Relaxed structures from a DFT study of interstitial H near the interface of amorphous HfO2 on amorphous InGa3Zn2O8

They can include metastable forms and reference structures, such as a clean host or a free molecule. Learned potentials proposed many of the starting structures, and made any amorphous part.

A periodic cell (Ga30HHf40In10O160Zn20, charge +1), relaxed in r2SCAN:
261
Lattice="11 0 0 0 11 0 0 0 25.96" pbc="T T T"
O 6.277 8.387 0.003
Ga 0.874 4.808 0.202
O 0.642 1.31 0.391
Ga 1.81 9.346 0.563
O 4.521 5.709 0.743
O 4.286 10.972 0.66
O 10.287 5.812 0.945
O 0.471 8.097 0.864
O 3.442 8.438 0.911
Zn 4.791 1.865 0.999
In 9.75 2.426 1.097
O 7.72 9.947 1.296
Zn 7.305 0.835 1.697
O 1.838 5.507 1.672
O 7.181 5.84 1.706
Zn 7.083 7.957 1.772
In 9.808 9.784 1.811
O 1.075 10.368 1.955
Ga 1.422 1.289 2.136
O 6.242 2.611 2.139
Zn 5.715 4.557 2.091
Ga 4.505 9.762 2.093
O 3.175 2.018 2.18
Ga 0.517 6.77 2.273
O 9.015 7.76 2.336
O 0.606 3.038 2.366
O 9.35 0.842 2.456
Ga 8.894 5.613 2.536
In 3.473 6.753 2.47
O 8.92 3.721 2.561
Zn 2.64 3.829 2.707
O 5.234 8.067 2.852
O 5.782 0.05 2.958
O 1.724 7.853 3.151
O 4.239 4.892 3.385
O 3.369 10.154 3.501
Zn 7.568 2.859 3.625
O 10.593 5.803 3.561
Zn 4.067 1.002 3.712
Ga 1.524 9.659 3.736
Ga 0.152 4.067 3.868
O 10.304 9.636 3.973
O 1.18 0.77 4.067
O 8.176 6.051 4.296
In 10.086 0.79 4.487
In 9.048 7.957 4.487
Ga 6.749 10.659 4.452
O 1.885 4.249 4.57
Ga 5.439 7.896 4.708
O 7.092 8.896 4.697
O 8.017 0.994 4.909
O 3.452 6.89 4.881
O 10.238 2.967 5.024
O 6.615 3.559 5.099
O 3.683 2.012 5.243
Ga 3.445 5.046 5.165
Ga 7.197 5.202 5.547
O 1.606 9.317 5.591
O 5.876 6.446 5.713
O 5.85 0.278 5.937
In 1.888 1.337 6
Ga 2.734 8.017 6.122
Zn 5.059 2.927 6.154
O 4.548 8.709 6.326
O 10.803 0.357 6.537
O 9.711 7.935 6.457
Ga 7.44 1.156 6.731
Zn 10.997 9.347 6.662
Ga 10.409 3.432 6.789
O 4.059 4.541 6.844
Ga 4.703 10.416 7.057
O 1.018 2.696 7.329
O 7.899 5.223 7.28
O 10.491 5.177 7.295
O 3.005 0.075 7.363
Zn 5.62 7.25 7.403
O 9.056 2.346 7.554
O 6.291 2.35 7.565
Ga 9.085 6.65 7.612
O 1.992 7.439 7.704
O 8.287 10.796 7.754
Ga 9.91 0.658 8.18
O 7.369 7.679 8.212
Zn 0.888 5.895 8.283
O 0.36 9.878 8.649
O 5.738 10.441 8.564
In 7.662 3.642 8.67
Ga 4.18 4.696 8.768
Ga 7.401 9.461 8.796
O 4.498 6.682 8.875
Ga 2.162 10.407 8.863
Zn 1.716 2.746 9.043
Zn 5.466 1.525 9.14
O 3.728 2.909 9.149
O 10.159 6.948 9.209
Ga 2.798 7.422 9.438
O 3.403 9.216 9.529
O 5.972 4.65 9.591
O 2.316 5.502 9.623
O 1.945 0.846 9.957
O 9.9 1.05 10.016
Ga 10.687 8.745 9.996
O 7.149 2.094 10.082
O 8.901 9.392 10.1
In 6.275 6.669 10.172
O 6.347 8.862 10.427
O 8.818 4.215 10.453
O 1.291 7.871 10.601
Ga 4.796 9.913 10.63
Ga 9.492 5.931 10.667
O 4.843 0.728 10.757
O 1.033 3.232 10.77
Ga 8.299 0.982 10.976
Zn 0.479 0.561 11.118
In 3.347 2.043 11.161
O 8.089 6.924 11.182
Ga 1.788 4.871 11.45
Zn 7.199 3.49 11.555
Ga 7.854 8.869 11.603
O 3.486 4.056 11.714
O 10.877 5.429 11.752
O 0.104 9.683 11.817
O 5.029 6.691 11.861
In 10.233 3.214 12.05
O 7.609 10.754 12.153
O 4.382 9.395 12.334
O 8.391 2.13 12.486
Ga 4.726 5.063 12.523
Ga 1.13 8.12 12.493
O 2.032 6.39 12.824
O 2.854 1.058 12.934
O 0.067 1.378 12.863
O 6.199 4.097 12.996
Zn 5.558 8.102 13.155
O 1.26 3.894 13.324
O 7.43 8.396 13.297
Zn 10.494 10.543 13.415
O 10.552 7.579 13.522
Zn 3.403 10.293 13.616
O 9.718 4.21 13.924
Hf 0.132 5.647 13.891
Hf 7.396 0.726 14.051
Hf 1.663 2.151 14.067
O 2.132 8.639 14.068
O 4.263 5.232 14.374
Zn 8.963 8.352 14.386
O 8.938 10.528 14.644
O 5.771 1.982 14.703
Hf 3.153 6.906 14.692
O 4.896 7.927 14.97
Hf 5.68 3.969 15.066
O 0.464 10.607 15.104
O 8.523 1.984 15.3
O 1.551 5.737 15.349
O 6.157 10.56 15.267
O 3.129 2.55 15.494
O 3.284 10.612 15.521
O 7.333 4.897 15.646
O 0.511 2.064 15.738
O 9.97 5.922 15.808
H 9.233 6.575 15.826
Hf 9.126 3.888 15.878
Hf 9.998 0.733 16.078
Hf 4.64 0.949 16.117
O 8.105 7.888 16.069
Hf 1.615 9.396 16.164
Hf 6.189 8.775 16.418
O 2.732 7.595 16.624
O 0.035 8.064 16.769
O 0.006 4.063 17.027
O 5.399 3.87 17.074
Hf 1.868 2.939 17.168
Hf 0.778 6.199 17.183
O 5.552 7.088 17.524
O 10.062 10.328 17.515
O 5.977 1.127 17.613
O 9.604 1.816 17.811
O 8.472 4.184 17.772
Hf 6.86 5.493 17.848
Hf 9.155 8.433 17.804
O 3.512 1.782 17.87
O 4.942 9.615 17.861
O 7.476 9.581 17.916
O 2.146 10.052 17.908
O 2.229 4.771 18.026
Hf 3.735 7.989 18.451
O 1.07 1.741 18.59
O 8.261 6.761 18.663
Hf 5.284 2.746 18.834
Hf 10.127 3.609 18.921
O 10.789 5.688 18.934
O 1.699 7.421 18.991
Hf 10.12 0.407 19.231
Hf 6.45 10.875 19.224
Hf 2.698 0.434 19.328
O 6.146 4.635 19.484
O 10.177 8.343 19.567
O 3.899 6.364 19.675
O 6.949 2.002 19.792
O 4.651 0.869 19.976
Hf 1.836 5.545 19.976
O 3.296 9.344 20.082
O 8.418 10.737 20.083
O 0.788 10.725 20.18
O 0.788 3.836 20.345
O 8.917 4.472 20.304
O 9.888 2.043 20.442
O 4.183 3.387 20.445
Hf 9.493 6.446 20.484
Hf 0.997 8.713 20.529
O 6.168 9.701 20.919
O 2.385 1.528 21.142
Hf 4.779 5.261 21.227
Hf 7.614 3.215 21.265
O 0.452 6.72 21.284
O 8.071 7.639 21.311
Hf 0.582 2.212 21.544
O 2.708 5.56 21.782
Hf 8.137 9.586 21.8
Hf 4.4 9.001 21.878
O 10.304 9.398 21.94
Hf 4.22 1.966 22.028
O 6.677 4.865 22.014
O 5.311 7.136 22.018
O 2.304 8.4 22.151
O 6.239 2.104 22.489
O 9.17 5.718 22.517
O 4.261 10.92 22.524
O 8.725 2.765 22.902
O 4.271 3.93 22.922
Hf 7.253 6.656 22.972
O 0.517 3.423 23.12
Hf 1.651 6.728 23.108
O 0.444 0.892 23.237
O 7.174 8.699 23.457
O 8.695 10.72 23.467
Hf 10.688 10.105 23.748
Hf 9.7 4.307 23.837
O 3.191 1.675 24.014
O 0.374 8.169 23.995
O 4.274 8.88 24.018
Hf 7.114 2.184 24.399
O 3.112 6.321 24.429
O 0.318 5.749 24.513
O 5.801 5.938 24.475
Hf 3.943 10.82 24.565
O 6.089 0.288 24.688
Hf 1.294 2.133 24.679
Hf 4.158 4.451 24.812
O 8.439 6.662 24.77
O 8.045 3.938 25.001
O 1.926 10.279 24.957
Hf 7.512 9.925 25.131
O 5.445 2.975 25.407
Hf 10.198 7.319 25.401
Hf 4.639 7.425 25.378
O 10.685 3.46 25.515
O 2.343 3.782 25.485
O 9.614 9.396 25.485
Zn 7.231 5.466 25.81
O 8.227 1.29 25.873

A periodic cell (Ga30HHf40In10O160Zn20, net moment 1 μB), relaxed in r2SCAN:
261
Lattice="11 0 0 0 11 0 0 0 25.96" pbc="T T T"
Ga 0.865 4.85 0.207
O 0.64 1.335 0.363
Ga 1.821 9.354 0.547
O 4.276 10.991 0.647
O 4.517 5.743 0.711
O 0.594 8.003 0.774
O 10.269 5.827 0.946
O 3.464 8.463 0.902
Zn 4.768 1.888 1
In 9.734 2.444 1.094
O 7.685 9.972 1.325
Zn 7.282 0.862 1.733
O 1.836 5.501 1.688
O 7.178 5.874 1.71
Zn 7.082 7.978 1.801
In 9.776 9.831 1.843
O 1.02 10.354 1.917
Ga 1.396 1.29 2.13
O 6.227 2.612 2.132
Zn 5.737 4.567 2.121
Ga 4.499 9.775 2.093
O 3.151 2.024 2.172
Ga 0.506 6.773 2.27
O 9.056 7.791 2.31
O 0.58 3.034 2.373
O 9.331 0.87 2.471
O 8.874 3.718 2.54
Ga 8.893 5.598 2.531
In 3.466 6.767 2.47
Zn 2.642 3.836 2.706
O 5.229 8.075 2.854
O 5.756 0.053 2.985
O 1.701 7.86 3.151
O 4.247 4.902 3.37
O 3.324 10.165 3.461
Zn 7.57 2.828 3.645
O 10.587 5.791 3.557
Zn 4.042 1.002 3.708
Ga 1.488 9.663 3.734
Ga 0.174 4.066 3.892
O 10.313 9.642 3.986
O 1.169 0.752 4.051
O 8.164 6.054 4.275
In 10.082 0.797 4.517
In 9.069 7.945 4.489
Ga 6.74 10.642 4.469
O 1.908 4.267 4.559
Ga 5.453 7.874 4.714
O 7.107 8.875 4.668
O 8.007 0.981 4.929
O 3.461 6.893 4.869
O 10.223 2.968 5.022
O 6.584 3.558 5.076
Ga 3.477 5.045 5.172
O 3.684 1.962 5.268
Ga 7.21 5.181 5.539
O 1.623 9.325 5.599
O 5.883 6.421 5.716
O 5.877 0.207 5.995
In 1.909 1.22 6.024
Ga 2.757 8.022 6.126
Zn 5.065 2.889 6.168
O 4.577 8.673 6.352
O 9.73 7.898 6.46
O 10.814 0.323 6.562
Zn 0.009 9.316 6.685
Ga 7.453 1.09 6.774
Ga 10.442 3.388 6.797
O 4.079 4.516 6.853
Ga 4.747 10.355 7.135
O 1.069 2.667 7.294
O 10.521 5.145 7.269
O 7.916 5.181 7.271
O 3.042 0.005 7.415
Zn 5.654 7.207 7.422
O 6.303 2.308 7.573
O 9.091 2.301 7.571
Ga 9.113 6.6 7.612
O 2.042 7.425 7.716
O 8.309 10.737 7.801
Ga 9.924 0.619 8.221
Zn 0.936 5.864 8.233
O 7.397 7.625 8.257
In 7.69 3.588 8.66
O 0.389 9.811 8.67
O 5.767 10.378 8.657
Ga 4.205 4.637 8.784
O 4.553 6.622 8.907
Ga 7.452 9.399 8.879
Ga 2.198 10.317 8.907
Zn 1.756 2.629 9.012
Zn 5.448 1.507 9.18
O 3.762 2.841 9.164
O 10.199 6.883 9.206
Ga 2.851 7.372 9.454
O 2.356 5.448 9.587
O 3.458 9.158 9.607
O 6.015 4.577 9.65
O 1.949 0.762 9.98
Ga 10.721 8.661 10.003
O 9.895 0.997 10.063
O 7.179 2 10.059
In 6.329 6.621 10.202
O 8.954 9.299 10.16
O 8.86 4.137 10.456
O 6.436 8.807 10.524
O 1.333 7.823 10.616
O 1.085 3.128 10.746
Ga 9.556 5.854 10.662
Ga 4.879 9.878 10.678
O 4.854 0.705 10.83
Ga 8.286 0.895 11.023
Zn 0.481 0.436 11.139
In 3.301 1.981 11.211
O 8.15 6.819 11.23
Ga 1.81 4.785 11.362
Zn 7.128 3.433 11.479
O 3.499 4.018 11.689
O 10.985 5.346 11.689
Ga 7.97 8.751 11.718
O 5.089 6.678 11.904
O 0.107 9.609 11.893
In 10.211 3.134 11.976
O 7.724 10.631 12.242
O 4.535 9.382 12.414
O 8.252 2.082 12.515
Ga 4.683 5.06 12.523
Ga 1.139 8.05 12.502
O 10.905 1.288 12.809
O 2.122 6.338 12.848
O 2.723 0.94 12.926
O 6.177 4.078 12.954
Zn 5.695 8.064 13.21
O 1.273 3.711 13.335
O 10.603 7.419 13.449
O 7.606 8.205 13.432
Zn 10.342 10.426 13.454
Zn 3.412 10.24 13.592
O 9.685 4.215 13.772
Hf 0.268 5.515 13.854
Hf 7.384 0.763 14.069
Hf 1.463 1.927 14.103
O 2.09 8.628 14.086
H 7.674 5.182 14.248
O 4.27 5.182 14.395
Zn 8.999 7.53 14.599
O 5.602 1.943 14.709
Hf 3.172 6.91 14.71
O 8.909 10.625 14.74
Hf 5.684 3.908 15
O 4.934 7.883 14.998
O 0.547 10.916 15.104
O 7.469 4.926 15.163
O 8.376 2.07 15.338
O 6.12 10.579 15.287
O 1.681 5.646 15.379
O 2.902 2.341 15.549
O 3.296 10.508 15.511
O 0.107 2.387 15.633
O 10.132 5.879 15.623
Hf 9.364 3.908 15.806
Hf 9.883 0.829 16.099
Hf 1.564 9.481 16.139
Hf 4.588 0.87 16.174
O 7.949 7.796 16.219
Hf 6.17 8.839 16.426
O 2.663 7.669 16.61
O 10.957 8.133 16.68
O 5.603 4.047 16.996
Hf 0.707 6.248 17.073
Hf 1.823 3.023 17.177
O 0.027 4.144 17.154
O 8.433 4.399 17.542
O 10.092 10.411 17.528
O 5.977 1.244 17.616
O 5.464 7.234 17.613
Hf 9.133 8.515 17.783
O 4.902 9.797 17.828
O 3.529 1.945 17.925
O 9.497 1.913 17.861
Hf 6.848 5.708 17.917
O 7.475 9.701 17.904
O 2.171 10.097 17.887
O 2.243 4.848 18.033
Hf 3.653 8.138 18.44
O 1.04 1.718 18.473
Hf 5.305 2.88 18.79
O 8.219 6.915 18.766
Hf 10.01 3.718 18.916
O 10.738 5.824 18.901
O 1.643 7.558 18.99
Hf 10.096 0.489 19.245
Hf 6.436 10.983 19.232
Hf 2.693 0.516 19.326
O 6.047 4.842 19.453
O 10.14 8.469 19.565
O 3.816 6.52 19.713
O 6.933 2.148 19.794
Hf 1.782 5.664 19.918
O 4.654 0.949 19.985
O 3.271 9.468 20.089
O 8.387 10.848 20.116
O 8.76 4.586 20.191
O 0.782 10.824 20.177
O 0.707 3.921 20.263
O 4.233 3.458 20.438
O 9.851 2.147 20.46
Hf 9.474 6.534 20.472
Hf 0.959 8.808 20.542
O 6.161 9.773 20.932
O 2.363 1.667 21.096
Hf 4.721 5.349 21.216
Hf 7.618 3.281 21.325
O 0.417 6.817 21.276
O 8.082 7.72 21.346
Hf 0.555 2.339 21.544
O 2.635 5.573 21.749
Hf 8.127 9.663 21.824
Hf 4.381 9.063 21.872
O 10.297 9.506 21.939
Hf 4.214 2.034 22.009
O 6.631 4.915 21.998
O 5.312 7.202 22.024
O 2.3 8.443 22.145
O 9.143 5.687 22.427
O 6.233 2.15 22.495
O 4.217 10.982 22.507
O 4.243 3.991 22.911
O 8.703 2.837 22.962
Hf 7.249 6.69 22.952
O 0.471 3.518 23.12
Hf 1.633 6.767 23.092
O 0.437 0.959 23.213
O 7.237 8.72 23.503
O 8.694 10.781 23.499
Hf 10.689 10.169 23.764
Hf 9.632 4.425 23.916
O 0.309 8.202 23.948
O 3.162 1.726 24.003
O 4.295 8.94 24.009
Hf 7.1 2.198 24.42
O 3.123 6.379 24.387
O 0.319 5.798 24.519
O 5.813 5.975 24.46
Hf 3.916 10.873 24.555
O 6.064 0.311 24.666
Hf 1.266 2.203 24.663
O 8.517 6.496 24.7
Hf 4.148 4.495 24.813
O 1.907 10.282 24.929
O 8.024 3.913 25.102
Hf 7.505 9.983 25.166
O 5.415 2.995 25.393
Hf 10.195 7.369 25.409
Hf 4.65 7.469 25.364
O 10.674 3.498 25.521
O 2.33 3.837 25.468
O 9.614 9.415 25.517
Zn 7.192 5.483 25.821
O 8.205 1.253 25.871
O 6.317 8.384 25.954

A periodic cell (Ga30HHf40In10O160Zn20, charge -1), relaxed in r2SCAN:
261
Lattice="11 0 0 0 11 0 0 0 25.96" pbc="T T T"
O 6.313 8.375 0.033
Ga 0.871 4.848 0.212
O 0.62 1.323 0.36
Ga 1.826 9.33 0.554
O 4.28 10.984 0.666
O 4.523 5.741 0.758
O 0.598 7.987 0.794
O 3.469 8.451 0.927
Zn 4.764 1.888 0.987
O 10.269 5.822 0.971
In 9.716 2.447 1.084
O 7.688 9.96 1.362
Zn 7.273 0.861 1.721
O 1.837 5.5 1.706
O 7.196 5.866 1.719
Zn 7.099 7.966 1.811
In 9.78 9.838 1.841
O 1.031 10.352 1.918
Ga 1.393 1.296 2.11
O 6.224 2.618 2.144
Zn 5.72 4.573 2.093
Ga 4.511 9.766 2.092
O 3.153 2.021 2.17
Ga 0.51 6.769 2.285
O 9.073 7.787 2.333
O 0.585 3.035 2.377
O 9.345 0.878 2.478
Ga 8.905 5.601 2.543
In 3.47 6.761 2.484
O 8.905 3.717 2.58
Zn 2.633 3.832 2.702
O 5.244 8.073 2.869
O 5.766 0.059 2.978
O 1.699 7.864 3.172
O 4.247 4.88 3.38
O 3.345 10.158 3.466
Zn 7.558 2.85 3.635
O 10.595 5.79 3.581
Zn 4.04 1.001 3.701
Ga 1.498 9.683 3.721
Ga 0.168 4.057 3.9
O 1.191 0.764 4.045
O 10.317 9.66 3.98
O 8.17 6.071 4.29
Ga 6.766 10.655 4.446
In 10.107 0.808 4.514
In 9.101 7.952 4.491
O 1.905 4.248 4.571
Ga 5.496 7.883 4.71
O 7.138 8.892 4.672
O 8.037 0.981 4.928
O 3.462 6.872 4.857
O 10.284 2.944 5.064
O 6.595 3.579 5.075
Ga 3.475 5.027 5.164
O 3.691 1.966 5.264
Ga 7.225 5.192 5.558
O 1.637 9.368 5.577
O 5.893 6.434 5.723
O 5.878 0.246 5.939
In 1.908 1.255 6.03
Ga 2.76 8.044 6.061
Zn 5.088 2.879 6.161
O 4.579 8.691 6.293
O 9.77 7.923 6.449
O 10.841 0.344 6.553
Zn 0.058 9.334 6.712
Ga 7.489 1.073 6.767
Ga 10.511 3.374 6.846
O 4.089 4.503 6.832
Ga 4.74 10.376 7.064
O 10.526 5.162 7.175
O 7.939 5.189 7.278
O 3.053 0.035 7.408
O 1.121 2.642 7.384
Zn 5.639 7.233 7.42
O 6.353 2.307 7.537
O 9.14 2.313 7.605
Ga 9.111 6.631 7.594
O 2.009 7.5 7.642
O 8.373 10.747 7.778
Zn 0.909 5.915 8.132
Ga 9.983 0.63 8.249
O 7.41 7.655 8.184
O 5.83 10.386 8.518
In 7.704 3.588 8.679
O 0.413 9.893 8.676
Ga 4.199 4.655 8.755
Ga 7.459 9.412 8.832
O 4.525 6.662 8.887
Ga 2.237 10.403 8.953
Zn 5.534 1.409 9.107
Zn 1.89 2.557 9.129
O 3.869 2.843 9.196
O 10.195 6.913 9.161
O 2.308 5.484 9.418
Ga 2.814 7.41 9.376
O 6.009 4.626 9.507
O 3.487 9.179 9.547
O 7.222 1.978 10.023
Ga 10.732 8.739 10.023
O 2.088 0.81 10.075
O 9.959 0.98 10.097
O 8.938 9.347 10.129
In 6.335 6.608 10.164
O 0.77 3.295 10.516
O 8.76 4.183 10.507
O 6.399 8.801 10.452
Ga 9.53 5.877 10.627
O 1.357 7.878 10.558
Ga 4.84 9.807 10.736
O 4.964 0.607 10.752
Ga 8.315 0.865 10.989
O 8.151 6.889 11.135
Zn 0.62 0.541 11.214
Ga 1.645 4.83 11.16
In 3.899 2.212 11.382
O 3.323 4.229 11.484
Zn 7.148 3.384 11.572
O 10.988 5.546 11.64
Ga 7.92 8.784 11.676
O 0.148 9.664 11.824
O 5.267 6.56 11.936
In 10.245 3.078 11.979
O 7.633 10.653 12.187
O 4.456 9.298 12.441
O 8.344 2.057 12.483
O 5.505 3.35 12.503
Ga 4.624 4.994 12.482
Ga 1.19 8.112 12.488
O 2.109 6.458 12.844
O 2.984 1.151 12.914
O 0.105 1.316 12.921
O 1.24 3.801 13.23
Zn 5.696 7.992 13.245
O 10.632 7.529 13.414
O 7.592 8.211 13.364
Zn 10.412 10.419 13.453
O 9.664 4.258 13.613
Zn 3.42 10.328 13.598
Hf 0.212 5.582 13.793
Hf 7.403 0.771 14.061
Hf 1.738 2.134 14.101
O 2.142 8.709 14.097
O 4.231 5.232 14.273
Zn 9.052 7.675 14.521
Hf 3.126 6.917 14.678
O 8.917 10.713 14.667
O 6.963 4.418 14.753
O 5.676 1.756 14.879
O 4.898 7.865 15.004
Hf 5.178 3.684 15.209
O 0.328 10.551 15.154
O 8.535 2.107 15.28
O 1.594 5.697 15.305
O 6.245 10.346 15.257
Hf 8.726 4.153 15.445
O 3.079 10.879 15.428
O 3.072 2.967 15.475
O 9.966 5.926 15.509
O 0.636 1.989 15.8
Hf 9.97 0.86 16.078
O 8.236 8.285 16.097
H 6.719 6.462 16.223
Hf 1.578 9.44 16.162
Hf 4.847 0.377 16.276
Hf 6.244 8.493 16.436
O 2.673 7.649 16.613
O 10.991 8.11 16.8
O 10.968 4.07 17
Hf 0.563 6.158 16.99
O 5.414 4.013 17.136
Hf 1.841 3.03 17.189
O 8.323 4.41 17.436
O 4.757 9.687 17.447
O 10.011 10.469 17.588
O 5.993 1.166 17.747
Hf 9.136 8.607 17.843
O 3.466 1.892 17.934
O 9.49 1.9 17.861
O 2.158 10.12 17.919
O 2.132 4.9 17.994
Hf 6.788 5.685 18.031
O 5.445 7.295 17.96
O 7.337 9.608 18.115
Hf 3.613 8.135 18.456
O 0.999 1.773 18.648
Hf 9.935 3.732 18.735
O 8.212 6.928 18.705
O 10.693 5.827 18.849
Hf 5.226 2.811 18.857
O 1.639 7.612 19.1
Hf 2.66 0.531 19.347
Hf 10.149 0.572 19.268
Hf 6.558 0.027 19.391
O 5.954 4.729 19.567
O 3.742 6.434 19.735
O 10.108 8.446 19.663
O 6.94 2.14 19.858
Hf 1.746 5.69 19.905
O 4.648 0.947 20.041
O 8.67 4.603 20.059
O 3.432 9.475 20.072
O 0.785 10.786 20.213
O 8.465 10.873 20.223
O 0.641 3.976 20.256
Hf 9.452 6.5 20.431
O 9.784 2.215 20.484
O 4.105 3.413 20.474
Hf 0.896 8.793 20.596
O 6.219 9.806 21.055
O 2.324 1.635 21.175
Hf 4.675 5.299 21.212
Hf 7.664 3.307 21.32
O 0.366 6.787 21.319
O 8.084 7.683 21.372
Hf 0.537 2.422 21.5
O 2.584 5.534 21.774
Hf 4.404 9.049 21.87
Hf 8.176 9.63 21.881
Hf 4.193 2.009 22.026
O 6.599 4.888 22.043
O 5.309 7.179 22.028
O 10.309 9.488 22.022
O 2.318 8.421 22.14
O 9.099 5.569 22.373
O 6.222 2.154 22.517
O 4.196 10.96 22.538
O 4.215 3.968 22.94
Hf 7.233 6.646 22.931
O 8.682 2.815 23.011
O 0.458 3.528 23.137
Hf 1.638 6.751 23.086
O 0.413 0.971 23.238
O 7.279 8.678 23.559
O 8.699 10.772 23.559
Hf 10.708 10.185 23.819
Hf 9.618 4.416 23.929
O 0.33 8.204 23.993
O 4.303 8.921 24.035
O 3.159 1.71 24.056
Hf 7.099 2.186 24.411
O 3.123 6.363 24.417
O 0.322 5.793 24.537
O 5.814 5.961 24.496
Hf 3.916 10.857 24.565
O 6.064 0.296 24.688
Hf 1.254 2.202 24.651
O 8.554 6.433 24.671
Hf 4.139 4.482 24.817
O 1.906 10.266 24.949
O 8.036 3.876 25.162
Hf 7.505 9.969 25.186
O 5.418 2.996 25.415
Hf 10.2 7.357 25.414
Hf 4.655 7.454 25.371
O 10.678 3.499 25.54
O 2.331 3.83 25.498
O 9.62 9.404 25.57
Zn 7.21 5.468 25.823
O 8.197 1.237 25.902
